Relaxed crystal structures

SmIrIn (P-62m), relaxed in r2SCAN:
{"group": "P-62m", "cell": {"a": 7.523, "c": 4.022}, "sites": [["Sm", "3f", 0.4089, 0, 0], ["Ir", "1a", 0, 0, 0], ["Ir", "2d", "1/3", "2/3", 0.5], ["In", "3g", 0.7474, 0, 0.5]]}

Li2IrIn (F-43m), relaxed in r2SCAN:
{"group": "F-43m", "cell": {"a": 6.262}, "sites": [["Li", "4a", 0, 0, 0], ["Li", "4c", 0.25, 0.25, 0.25], ["Ir", "4b", 0.5, 0.5, 0.5], ["In", "4d", 0.75, 0.75, 0.75]]}

TbIrIn (P-62m), relaxed in r2SCAN:
{"group": "P-62m", "cell": {"a": 7.461, "c": 3.969}, "sites": [["Tb", "3f", 0.4071, 0, 0], ["Ir", "1a", 0, 0, 0], ["Ir", "2d", "1/3", "2/3", 0.5], ["In", "3g", 0.7448, 0, 0.5]]}

CeIrIn2 (Cmcm), relaxed in r2SCAN:
{"group": "Cmcm", "cell": {"a": 4.449, "b": 10.072, "c": 8.139}, "sites": [["Ce", "4c", 0, 0.0676, 0.25], ["Ir", "4c", 0, 0.7882, 0.25], ["In", "8f", 0, 0.3529, 0.0502]]}

LiIrIn2 (Fm-3m), relaxed in r2SCAN:
{"group": "Fm-3m", "cell": {"a": 6.479}, "sites": [["Li", "4a", 0, 0, 0], ["Ir", "4b", 0.5, 0.5, 0.5], ["In", "8c", 0.25, 0.25, 0.25]]}
